Relaxed point defects in Ti5Si4 (P41212)

Each is one defect in a periodic cell, named by the atoms that it adds and removes. Nearby atoms may have rearranged, and its site needn't be the most stable one. Unless it was free, the lattice is the bulk crystal's, which may come from another functional.

One interstitial Ne atom (NeSi32Ti40), relaxed in r2SCAN with the lattice free:
73
Lattice="-6.6913 -6.6913 0 -6.7086 6.7087 -0.0395 6.6639 0.0274 -12.2503" pbc="T T T"
Ti 1.095 1.161 -12.25
Ti -3.409 -1.016 -11.916
Ti 3.279 -1.029 -11.851
Si 1.269 -3.02 -11.51
Si 1.272 3.672 -11.468
Si -1.444 0.973 -11.357
Si -1.419 -5.723 -11.309
Ti -0.033 -0.967 -10.817
Ti -3.443 2.39 -10.818
Ti -0.044 5.715 -10.776
Ti 3.266 2.368 -10.699
Si -2.045 -2.354 -10.166
Si -2.037 4.308 -10.168
Si -4.727 0.312 -10.08
Si 1.953 0.33 -9.983
Ti -0.049 -4.345 -9.6
Ti -0.043 2.312 -9.617
Ti -4.55 -2.169 -9.202
Ti 2.137 -2.151 -9.223
Ti -2.399 0.032 -8.821
Ti 4.317 -0.023 -8.822
Si -0.409 -1.898 -8.503
Si -4.375 2.053 -8.531
Si -0.385 4.649 -8.445
Si 2.355 1.998 -8.275
Ti -5.769 -0.077 -7.782
Ti -2.382 -3.286 -7.709
Ti -2.429 3.355 -7.716
Ti 0.99 -0.004 -7.63
Si -7.759 1.362 -7.132
Si -0.971 1.382 -7.089
Si -3.701 -1.298 -6.904
Si -3.693 5.375 -6.947
Ti -5.804 3.66 -6.761
Ti -5.687 -3.342 -6.534
Ti -7.881 -1.139 -6.16
Ne -5.154 1.587 -6.16
Ti -1.169 -1.136 -6.14
Ti -3.375 -5.654 -5.746
Ti -3.082 0.938 -5.56
Si -1.331 -3.668 -5.377
Si -1.366 3.049 -5.373
Si -5.379 -1.018 -5.188
Si 1.349 -0.938 -5.191
Ti -0.037 1.023 -4.651
Ti -3.319 -2.35 -4.572
Ti -3.386 4.313 -4.604
Ti -6.818 0.972 -4.538
Si -4.726 -4.303 -4.006
Si -8.784 -0.335 -3.875
Si -1.93 -0.376 -3.777
Si -4.689 2.366 -3.789
Ti -6.747 -2.341 -3.458
Ti -6.709 4.342 -3.5
Ti -8.911 2.191 -3.118
Ti -2.184 2.17 -3.058
Ti -11.121 0.007 -2.703
Ti -4.378 -0.016 -2.681
Si -6.394 -4.705 -2.298
Si -9.125 -1.987 -2.152
Si -6.429 2.014 -2.241
Si -2.387 -2.012 -2.115
Ti -4.356 -3.392 -1.581
Ti -7.718 0.007 -1.545
Ti -1 0 -1.464
Ti -4.352 3.299 -1.502
Si -5.756 -1.387 -0.972
Si -5.769 5.297 -0.963
Si -9.761 1.323 -0.852
Si -3.053 1.302 -0.771
Ti -7.754 -3.379 -0.429
Ti -7.757 3.333 -0.404
Ti -5.563 -5.563 -0.03
